Relaxed structures from a DFT study of S on Co's site at the basal ⟨a⟩ edge dislocation in Co (P63/mmc)

They can include metastable forms and reference structures, such as a clean host or a free molecule. Learned potentials proposed many of the starting structures, and made any amorphous part.

The defect in the dipole's cell (Co743S, net moment 1232.5 μB), relaxed in RPBE with the first 496 atoms held:
744
Lattice="39.1538 0 0 0.0682 24.4975 2.1788 0 0 8.7151" pbc="T T T"
Co 9.427 5.296 0.511
Co 12.111 5.293 0.528
Co 4.012 5.225 0.642
Co 6.728 5.303 0.561
Co 14.832 5.261 0.603
Co 38.115 0.956 0.746
Co 1.569 1.085 0.725
Co 17.309 1.12 0.718
Co 4.181 1.202 0.7
Co 14.694 1.227 0.691
Co 6.795 1.272 0.68
Co 9.428 1.291 0.673
Co 12.07 1.279 0.676
Co 25.227 4.828 0.71
Co 27.77 4.785 0.712
Co 30.311 4.782 0.713
Co 32.853 4.818 0.712
Co 22.678 4.904 0.705
Co 35.397 4.888 0.71
Co 20.113 5.01 0.694
Co 37.952 4.985 0.704
Co 1.378 5.101 0.686
Co 17.511 5.135 0.667
Co 32.924 0.762 0.779
Co 35.516 0.841 0.763
Co 5.88 9.446 0.857
Co 10.704 9.447 0.927
Co 8.297 9.457 0.914
Co 13.114 9.45 0.887
Co 8.098 3.301 1.234
Co 10.758 3.294 1.22
Co 2.815 3.167 1.345
Co 16.056 3.208 1.316
Co 5.452 3.277 1.287
Co 13.414 3.287 1.257
Co 29.032 2.748 1.447
Co 23.881 2.838 1.432
Co 31.605 2.765 1.446
Co 34.178 2.823 1.438
Co 21.295 2.939 1.408
Co 36.756 2.914 1.421
Co 0.197 3.033 1.391
Co 18.688 3.068 1.37
Co 26.546 6.84 1.409
Co 29.05 6.818 1.407
Co 31.555 6.834 1.409
Co 24.046 6.899 1.417
Co 34.058 6.886 1.416
Co 21.556 6.989 1.432
Co 36.555 6.968 1.428
Co 39.034 7.077 1.449
Co 33.972 10.98 1.388
Co 36.426 11.074 1.426
Co 36.335 15.195 1.408
Co 19.091 7.109 1.463
Co 2.326 7.209 1.496
Co 16.668 7.256 1.538
Co 38.873 11.199 1.466
Co 2.159 11.333 1.507
Co 16.831 11.371 1.524
Co 38.774 15.333 1.453
Co 2.073 15.455 1.482
Co 4.541 15.55 1.504
Co 7.018 15.61 1.521
Co 9.498 15.634 1.53
Co 11.977 15.621 1.527
Co 14.454 15.571 1.511
Co 4.726 7.351 1.606
Co 4.603 11.448 1.552
Co 7.053 11.51 1.598
Co 9.497 11.519 1.625
Co 11.937 11.513 1.614
Co 14.385 11.471 1.573
Co 7.105 7.394 1.748
Co 14.284 7.38 1.679
Co 9.499 7.357 1.81
Co 11.901 7.366 1.789
Co 8.084 5.301 2.708
Co 10.768 5.293 2.689
Co 13.466 5.29 2.739
Co 2.685 5.163 2.847
Co 16.184 5.202 2.819
Co 5.364 5.279 2.782
Co 31.539 8.88 2.83
Co 34.017 8.931 2.846
Co 36.408 13.135 2.837
Co 36.248 17.255 2.838
Co 36.815 0.895 2.934
Co 0.264 1.021 2.915
Co 2.875 1.147 2.892
Co 18.617 1.054 2.909
Co 5.487 1.244 2.867
Co 16.001 1.18 2.883
Co 8.109 1.286 2.854
Co 10.75 1.288 2.852
Co 13.384 1.26 2.861
Co 26.499 4.802 2.89
Co 29.041 4.779 2.891
Co 31.582 4.795 2.891
Co 34.124 4.849 2.89
Co 23.953 4.862 2.887
Co 36.673 4.933 2.886
Co 0.084 5.042 2.875
Co 21.398 4.954 2.88
Co 18.818 5.07 2.862
Co 36.488 9.019 2.867
Co 38.945 9.135 2.894
Co 19.189 9.169 2.905
Co 2.234 9.27 2.934
Co 38.848 13.268 2.879
Co 2.138 13.397 2.919
Co 38.682 17.392 2.898
Co 2 17.507 2.923
Co 4.494 17.596 2.936
Co 14.507 17.618 2.94
Co 6.996 17.656 2.944
Co 9.501 17.681 2.947
Co 12.005 17.668 2.946
Co 1.774 21.559 2.94
Co 4.356 21.657 2.92
Co 6.929 21.723 2.91
Co 12.077 21.736 2.91
Co 14.652 21.68 2.919
Co 9.502 21.751 2.907
Co 34.22 0.796 2.95
Co 16.754 9.315 2.956
Co 4.665 9.403 2.997
Co 14.325 9.43 3.032
Co 4.591 13.5 2.958
Co 14.402 13.522 2.971
Co 7.047 13.562 2.987
Co 9.499 13.581 2.998
Co 11.949 13.57 2.994
Co 35.703 21.3 3.024
Co 38.328 21.434 2.974
Co 9.501 9.449 3.107
Co 7.091 9.462 3.068
Co 11.908 9.45 3.091
Co 6.774 3.299 3.437
Co 9.428 3.297 3.399
Co 12.088 3.293 3.412
Co 1.503 3.099 3.549
Co 17.375 3.14 3.523
Co 4.133 3.23 3.496
Co 14.736 3.26 3.465
Co 27.744 2.755 3.625
Co 30.319 2.752 3.626
Co 32.892 2.789 3.622
Co 22.59 2.884 3.6
Co 35.466 2.864 3.609
Co 19.995 3.001 3.57
Co 38.051 2.971 3.586
Co 27.798 6.824 3.586
Co 30.302 6.821 3.586
Co 22.799 6.94 3.602
Co 25.295 6.865 3.591
Co 32.807 6.855 3.591
Co 35.308 6.923 3.6
Co 20.319 7.046 3.622
Co 37.798 7.02 3.615
Co 1.109 7.141 3.646
Co 35.2 11.022 3.585
Co 37.65 11.134 3.625
Co 37.553 15.265 3.612
Co 0.845 15.397 3.647
Co 3.142 19.59 3.646
Co 5.689 19.667 3.643
Co 8.231 19.712 3.642
Co 10.772 19.718 3.642
Co 13.314 19.685 3.644
Co 36.955 23.383 3.635
Co 0.411 23.512 3.613
Co 3.012 23.633 3.595
Co 5.606 23.722 3.579
Co 13.402 23.739 3.573
Co 15.998 23.662 3.589
Co 8.2 23.768 3.565
Co 10.802 23.773 3.561
Co 17.873 7.18 3.671
Co 3.531 7.281 3.721
Co 0.939 11.266 3.665
Co 3.38 11.396 3.708
Co 15.61 11.429 3.727
Co 3.305 15.506 3.672
Co 5.779 15.585 3.692
Co 8.258 15.627 3.706
Co 10.738 15.632 3.709
Co 13.216 15.601 3.699
Co 37.147 19.369 3.677
Co 0.583 19.487 3.654
Co 34.343 23.275 3.661
Co 15.473 7.331 3.782
Co 5.828 11.487 3.755
Co 8.277 11.519 3.794
Co 10.717 11.517 3.803
Co 13.16 11.499 3.775
Co 5.916 7.396 3.861
Co 13.095 7.382 3.925
Co 8.299 7.373 3.97
Co 10.701 7.354 3.988
Co 6.728 5.302 4.919
Co 9.427 5.296 4.868
Co 12.111 5.294 4.886
Co 14.694 1.227 5.049
Co 6.795 1.272 5.037
Co 9.428 1.291 5.031
Co 12.07 1.279 5.034
Co 1.378 5.101 5.043
Co 17.511 5.135 5.024
Co 4.011 5.226 4.999
Co 14.831 5.261 4.96
Co 32.779 8.901 5.016
Co 35.254 8.971 5.035
Co 35.186 13.076 4.993
Co 37.628 13.2 5.037
Co 32.924 0.762 5.137
Co 35.516 0.841 5.121
Co 38.115 0.956 5.104
Co 1.569 1.085 5.083
Co 17.309 1.12 5.075
Co 4.181 1.202 5.058
Co 25.227 4.828 5.067
Co 27.77 4.785 5.07
Co 30.311 4.782 5.07
Co 32.853 4.818 5.07
Co 22.678 4.904 5.063
Co 35.397 4.888 5.068
Co 20.113 5.01 5.052
Co 37.952 4.985 5.061
Co 37.719 9.074 5.058
Co 1.014 9.201 5.09
Co 17.97 9.241 5.106
Co 3.45 9.34 5.14
Co 0.915 13.334 5.078
Co 3.363 13.453 5.117
Co 15.628 13.481 5.131
Co 37.459 17.326 5.054
Co 0.76 17.452 5.092
Co 3.245 17.555 5.109
Co 5.744 17.63 5.119
Co 13.257 17.647 5.123
Co 8.248 17.673 5.125
Co 10.753 17.679 5.126
Co 0.477 21.499 5.134
Co 3.067 21.612 5.108
Co 15.941 21.639 5.106
Co 5.642 21.695 5.093
Co 8.215 21.742 5.087
Co 10.789 21.749 5.087
Co 13.364 21.713 5.092
Co 5.88 9.446 5.214
Co 15.539 9.382 5.171
Co 13.114 9.45 5.245
Co 5.819 13.536 5.153
Co 8.274 13.576 5.174
Co 10.724 13.579 5.176
Co 13.175 13.552 5.164
Co 37.018 21.367 5.176
Co 10.704 9.447 5.285
Co 8.297 9.457 5.272
Co 5.452 3.278 5.645
Co 8.099 3.301 5.591
Co 10.759 3.294 5.577
Co 13.414 3.287 5.615
Co 0.197 3.033 5.748
Co 18.688 3.068 5.727
Co 2.815 3.167 5.703
Co 16.056 3.208 5.674
Co 33.972 10.98 5.746
Co 6.902 23.75 5.75
Co 9.5 23.775 5.739
Co 12.103 23.761 5.744
Co 29.031 2.748 5.805
Co 23.881 2.838 5.789
Co 31.605 2.765 5.803
Co 34.178 2.823 5.795
Co 21.295 2.939 5.766
Co 36.756 2.914 5.778
Co 26.546 6.84 5.767
Co 29.05 6.818 5.765
Co 31.555 6.834 5.767
Co 24.046 6.899 5.774
Co 34.058 6.886 5.774
Co 21.556 6.989 5.789
Co 36.555 6.968 5.786
Co 19.091 7.109 5.82
Co 39.034 7.077 5.806
Co 36.426 11.074 5.784
Co 38.873 11.199 5.823
Co 36.335 15.195 5.766
Co 38.774 15.333 5.81
Co 2.073 15.455 5.839
Co 38.447 19.429 5.842
Co 1.865 19.542 5.828
Co 4.416 19.633 5.823
Co 6.96 19.694 5.821
Co 9.501 19.72 5.82
Co 12.043 19.706 5.822
Co 14.587 19.655 5.824
Co 35.649 23.324 5.827
Co 38.261 23.447 5.803
Co 1.712 23.575 5.783
Co 17.298 23.608 5.777
Co 4.309 23.683 5.766
Co 14.7 23.706 5.76
Co 2.326 7.209 5.854
Co 16.668 7.256 5.895
Co 2.159 11.333 5.865
Co 4.603 11.448 5.91
Co 16.831 11.371 5.882
Co 14.385 11.471 5.93
Co 4.541 15.55 5.861
Co 7.018 15.61 5.879
Co 9.498 15.634 5.888
Co 11.977 15.621 5.884
Co 14.454 15.571 5.869
Co 35.831 19.305 5.878
Co 4.726 7.352 5.964
Co 14.284 7.38 6.036
Co 7.053 11.51 5.956
Co 9.497 11.519 5.982
Co 11.937 11.513 5.972
Co 7.105 7.393 6.106
Co 11.901 7.366 6.147
Co 9.498 7.357 6.167
Co 10.768 5.293 7.047
Co 5.364 5.28 7.14
Co 8.084 5.301 7.065
Co 13.467 5.29 7.097
Co 2.875 1.147 7.249
Co 5.487 1.244 7.225
Co 16.001 1.18 7.24
Co 8.109 1.286 7.211
Co 10.75 1.288 7.21
Co 13.385 1.26 7.218
Co 26.499 4.802 7.247
Co 29.041 4.779 7.249
Co 31.582 4.795 7.249
Co 34.124 4.849 7.248
Co 23.953 4.862 7.244
Co 36.673 4.933 7.244
Co 0.084 5.042 7.233
Co 21.398 4.954 7.237
Co 18.818 5.07 7.22
Co 2.685 5.163 7.205
Co 16.184 5.202 7.176
Co 31.539 8.88 7.188
Co 34.017 8.931 7.204
Co 36.488 9.019 7.225
Co 36.408 13.135 7.194
Co 38.848 13.268 7.237
Co 36.248 17.255 7.195
Co 34.22 0.796 7.308
Co 36.815 0.895 7.292
Co 0.264 1.021 7.273
Co 18.617 1.054 7.266
Co 38.945 9.135 7.252
Co 19.189 9.169 7.262
Co 2.234 9.27 7.291
Co 16.754 9.314 7.314
Co 2.138 13.397 7.276
Co 4.591 13.5 7.315
Co 14.402 13.522 7.328
Co 7.047 13.562 7.345
Co 38.682 17.392 7.256
Co 2 17.507 7.28
Co 4.494 17.596 7.293
Co 14.507 17.618 7.297
Co 6.996 17.656 7.302
Co 9.501 17.681 7.305
Co 12.005 17.668 7.304
Co 38.328 21.434 7.332
Co 1.774 21.558 7.298
Co 4.356 21.658 7.278
Co 6.929 21.723 7.268
Co 12.077 21.736 7.267
Co 14.652 21.68 7.276
Co 9.502 21.751 7.265
Co 4.665 9.403 7.354
Co 14.325 9.43 7.389
Co 7.091 9.461 7.426
Co 11.908 9.45 7.449
Co 9.499 13.581 7.356
Co 11.949 13.57 7.351
Co 35.703 21.3 7.382
Co 9.501 9.449 7.464
Co 6.773 3.299 7.794
Co 9.428 3.296 7.756
Co 12.088 3.293 7.769
Co 14.736 3.26 7.823
Co 19.995 3.001 7.927
Co 38.051 2.971 7.944
Co 1.503 3.099 7.906
Co 17.375 3.14 7.881
Co 4.133 3.23 7.853
Co 27.798 6.824 7.944
Co 30.302 6.821 7.944
Co 25.295 6.865 7.948
Co 32.807 6.855 7.948
Co 35.2 11.022 7.943
Co 5.605 23.722 7.937
Co 13.402 23.739 7.93
Co 15.998 23.662 7.947
Co 8.2 23.768 7.922
Co 10.802 23.773 7.919
Co 27.744 2.755 7.982
Co 30.319 2.752 7.983
Co 32.892 2.789 7.979
Co 22.59 2.884 7.958
Co 35.466 2.864 7.967
Co 22.799 6.94 7.959
Co 35.308 6.923 7.958
Co 20.319 7.046 7.98
Co 37.798 7.02 7.973
Co 1.109 7.141 8.003
Co 17.873 7.18 8.028
Co 37.65 11.134 7.982
Co 0.939 11.266 8.022
Co 37.553 15.265 7.969
Co 0.845 15.397 8.005
Co 3.305 15.506 8.03
Co 5.779 15.585 8.049
Co 37.147 19.368 8.035
Co 0.583 19.487 8.012
Co 3.142 19.59 8.003
Co 5.689 19.667 8
Co 8.231 19.712 7.999
Co 10.772 19.718 8
Co 13.314 19.685 8.001
Co 34.343 23.275 8.018
Co 36.955 23.383 7.993
Co 0.411 23.512 7.971
Co 3.012 23.633 7.953
Co 3.531 7.281 8.078
Co 15.473 7.33 8.139
Co 3.38 11.396 8.066
Co 15.61 11.429 8.085
Co 5.828 11.487 8.112
Co 13.16 11.5 8.132
Co 8.258 15.627 8.063
Co 10.738 15.632 8.067
Co 13.216 15.601 8.056
Co 5.916 7.397 8.218
Co 8.276 11.519 8.152
Co 10.717 11.517 8.16
Co 8.298 7.372 8.327
Co 10.701 7.354 8.346
Co 13.095 7.382 8.282
Co 35.186 13.076 9.35
Co 32.779 8.901 9.373
Co 35.254 8.971 9.392
Co 37.719 9.074 9.416
Co 1.014 9.201 9.448
Co 37.628 13.2 9.395
Co 0.915 13.334 9.435
Co 37.459 17.326 9.411
Co 0.76 17.452 9.449
Co 5.642 21.695 9.45
Co 8.215 21.742 9.444
Co 10.789 21.749 9.444
Co 13.364 21.713 9.449
Co 17.97 9.241 9.464
Co 3.45 9.34 9.498
Co 15.539 9.382 9.529
Co 3.363 13.453 9.475
Co 5.819 13.536 9.511
Co 15.628 13.481 9.489
Co 8.274 13.576 9.531
Co 10.724 13.579 9.534
Co 13.175 13.551 9.521
Co 3.245 17.555 9.466
Co 5.744 17.63 9.477
Co 13.257 17.647 9.48
Co 8.248 17.673 9.482
Co 10.753 17.679 9.484
Co 37.018 21.367 9.533
Co 0.477 21.499 9.492
Co 3.066 21.612 9.465
Co 15.941 21.639 9.463
Co 1.712 23.575 10.14
Co 17.298 23.608 10.134
Co 4.309 23.683 10.124
Co 6.902 23.75 10.108
Co 14.7 23.706 10.117
Co 9.5 23.776 10.097
Co 12.103 23.761 10.102
Co 35.831 19.305 10.236
Co 38.447 19.429 10.2
Co 1.865 19.542 10.185
Co 4.416 19.632 10.18
Co 6.96 19.694 10.178
Co 9.501 19.72 10.178
Co 12.043 19.706 10.179
Co 14.587 19.655 10.181
Co 35.649 23.324 10.184
Co 38.261 23.447 10.16
Co 19.922 0.99 0.74
Co 27.721 0.725 0.786
Co 30.325 0.725 0.79
Co 25.124 0.773 0.772
Co 22.529 0.863 0.758
Co 26.456 2.771 1.442
Co 26.617 10.928 1.372
Co 29.068 10.913 1.36
Co 31.518 10.929 1.365
Co 24.159 10.989 1.405
Co 21.711 11.102 1.443
Co 24.245 15.038 1.388
Co 21.832 15.242 1.435
Co 19.27 11.238 1.482
Co 19.388 15.373 1.467
Co 16.929 15.486 1.491
Co 29.064 17.146 2.523
Co 26.649 17.112 2.573
Co 31.469 17.116 2.573
Co 29.074 12.978 2.734
Co 31.514 12.982 2.747
Co 33.854 17.123 2.706
Co 26.579 8.884 2.835
Co 29.059 8.863 2.826
Co 24.176 13.044 2.814
Co 26.63 12.982 2.761
Co 33.963 13.031 2.79
Co 24.276 17.107 2.84
Co 23.827 0.814 2.942
Co 21.225 0.926 2.927
Co 24.103 8.944 2.853
Co 21.638 9.044 2.875
Co 21.736 13.167 2.856
Co 19.3 13.306 2.896
Co 16.855 13.431 2.934
Co 21.917 17.295 2.879
Co 19.485 17.426 2.911
Co 17.007 17.534 2.929
Co 17.229 21.589 2.934
Co 26.423 0.744 2.958
Co 29.023 0.721 2.97
Co 31.625 0.738 2.965
Co 22.441 21.33 3.007
Co 19.821 21.47 2.96
Co 25.08 21.191 3.053
Co 27.742 21.202 3.123
Co 30.408 21.198 3.121
Co 33.062 21.208 3.08
Co 27.875 15.043 3.436
Co 30.279 15.046 3.43
Co 27.842 10.917 3.541
Co 30.292 10.919 3.538
Co 25.461 15.03 3.52
Co 32.691 15.044 3.478
Co 25.17 2.799 3.617
Co 32.745 10.949 3.553
Co 22.933 11.044 3.605
Co 25.389 10.954 3.565
Co 20.488 11.168 3.642
Co 23.023 15.144 3.605
Co 35.12 15.127 3.554
Co 20.6 15.302 3.635
Co 15.858 19.615 3.646
Co 23.828 23.287 3.647
Co 21.209 23.416 3.623
Co 18.598 23.547 3.605
Co 18.05 11.306 3.682
Co 18.155 15.431 3.66
Co 15.692 15.533 3.68
Co 34.49 19.245 3.731
Co 23.624 19.269 3.715
Co 20.989 19.403 3.67
Co 18.412 19.518 3.653
Co 26.435 23.216 3.67
Co 29.08 23.205 3.675
Co 31.722 23.218 3.673
Co 26.372 19.198 3.788
Co 29.085 19.203 3.837
Co 31.768 19.194 3.806
Co 27.881 17.134 4.697
Co 30.284 17.136 4.721
Co 25.516 17.114 4.849
Co 32.669 17.102 4.811
Co 27.855 12.971 4.918
Co 30.293 12.978 4.914
Co 32.738 12.999 4.945
Co 25.34 8.911 5.023
Co 27.819 8.869 5.007
Co 30.299 8.866 5.005
Co 22.869 8.99 5.042
Co 25.402 13.002 4.965
Co 22.961 13.1 5.021
Co 23.146 17.219 5.044
Co 35.049 17.182 4.959
Co 27.721 0.726 5.145
Co 30.323 0.723 5.149
Co 25.125 0.772 5.131
Co 22.528 0.865 5.115
Co 19.921 0.991 5.098
Co 20.412 9.104 5.067
Co 20.523 13.236 5.056
Co 18.08 13.371 5.094
Co 20.721 17.363 5.083
Co 18.253 17.483 5.104
Co 15.76 17.579 5.115
Co 18.523 21.534 5.124
Co 34.383 21.242 5.231
Co 23.759 21.274 5.211
Co 21.125 21.409 5.158
Co 26.408 21.2 5.272
Co 29.077 21.204 5.31
Co 31.738 21.197 5.285
Co 26.675 15.019 5.642
Co 29.079 15.049 5.603
Co 31.485 15.038 5.628
Co 26.618 10.934 5.729
Co 29.068 10.912 5.716
Co 31.517 10.929 5.721
Co 24.257 15.107 5.741
Co 33.905 15.072 5.694
Co 26.456 2.771 5.801
Co 24.16 10.996 5.763
Co 21.709 11.102 5.802
Co 19.269 11.238 5.841
Co 21.823 15.232 5.796
Co 19.384 15.37 5.828
Co 16.926 15.485 5.85
Co 19.696 19.463 5.838
Co 17.134 19.569 5.828
Co 33.034 23.239 5.847
Co 25.13 23.253 5.842
Co 22.514 23.357 5.812
Co 19.901 23.484 5.793
Co 24.976 19.231 5.914
Co 22.288 19.345 5.857
Co 27.756 23.207 5.853
Co 30.405 23.208 5.854
Co 27.739 19.207 5.985
Co 30.417 19.2 6.011
Co 33.128 19.204 5.95
Co 26.766 17.099 6.873
Co 29.113 17.145 6.889
Co 31.492 17.116 6.937
Co 26.628 12.996 7.118
Co 29.075 12.969 7.088
Co 31.516 12.98 7.105
Co 33.964 13.03 7.148
Co 33.861 17.12 7.067
Co 24.103 8.944 7.21
Co 26.58 8.884 7.192
Co 29.06 8.863 7.183
Co 21.638 9.044 7.233
Co 24.186 13.062 7.17
Co 21.743 13.167 7.217
Co 24.391 17.176 7.151
Co 21.962 17.298 7.244
Co 26.422 0.744 7.317
Co 29.021 0.718 7.327
Co 31.625 0.738 7.322
Co 23.828 0.811 7.302
Co 21.227 0.925 7.287
Co 19.304 13.306 7.255
Co 16.857 13.431 7.292
Co 19.499 17.427 7.275
Co 17.01 17.534 7.289
Co 19.82 21.474 7.319
Co 17.229 21.589 7.292
Co 25.085 21.223 7.42
Co 33.062 21.208 7.438
Co 22.431 21.353 7.359
Co 27.724 21.18 7.478
Co 30.405 21.196 7.484
Co 27.897 15.024 7.789
Co 30.291 15.041 7.788
Co 32.697 15.043 7.838
Co 27.842 10.918 7.899
Co 30.292 10.916 7.897
Co 32.745 10.949 7.91
Co 25.389 10.951 7.919
Co 25.479 15.041 7.88
Co 35.122 15.126 7.912
Co 23.042 15.164 7.943
Co 25.169 2.8 7.974
Co 22.938 11.045 7.958
Co 20.49 11.169 8
Co 18.051 11.306 8.04
Co 20.61 15.306 7.991
Co 18.16 15.431 8.017
Co 15.693 15.533 8.038
Co 23.574 19.318 8.039
Co 20.983 19.405 8.028
Co 18.412 19.518 8.01
Co 15.859 19.614 8.004
Co 26.441 23.22 8.029
Co 29.076 23.2 8.03
Co 31.721 23.216 8.031
Co 23.822 23.29 8.009
Co 21.203 23.421 7.984
Co 18.597 23.548 7.964
Co 26.343 19.17 8.136
Co 34.491 19.246 8.088
Co 29.048 19.195 8.195
Co 31.764 19.198 8.163
Co 27.843 17.133 9.074
Co 30.249 17.131 9.079
S 25.537 17.146 9.192
Co 32.657 17.104 9.171
Co 25.402 12.985 9.319
Co 27.855 12.972 9.28
Co 30.292 12.977 9.272
Co 32.738 12.999 9.303
Co 35.044 17.183 9.317
Co 25.34 8.909 9.379
Co 27.82 8.869 9.364
Co 30.299 8.866 9.362
Co 22.868 8.99 9.398
Co 20.411 9.103 9.425
Co 22.955 13.1 9.37
Co 20.522 13.242 9.415
Co 23.219 17.23 9.376
Co 20.758 17.364 9.433
Co 18.08 13.373 9.451
Co 18.261 17.483 9.458
Co 15.762 17.579 9.472
Co 21.132 21.402 9.519
Co 18.525 21.531 9.482
Co 26.404 21.176 9.63
Co 31.74 21.2 9.641
Co 34.384 21.243 9.588
Co 23.77 21.259 9.578
Co 29.08 21.203 9.661
Co 26.672 14.982 10.01
Co 31.484 15.039 9.986
Co 29.077 15.051 9.962
Co 33.904 15.074 10.051
Co 22.302 19.332 10.222
Co 19.7 19.459 10.196
Co 17.136 19.568 10.185
Co 25.135 23.246 10.197
Co 27.755 23.2 10.209
Co 30.403 23.209 10.211
Co 33.035 23.241 10.205
Co 22.518 23.346 10.172
Co 19.902 23.481 10.151
Co 24.993 19.139 10.275
Co 33.129 19.206 10.305
Co 27.76 19.218 10.371
Co 30.428 19.2 10.358
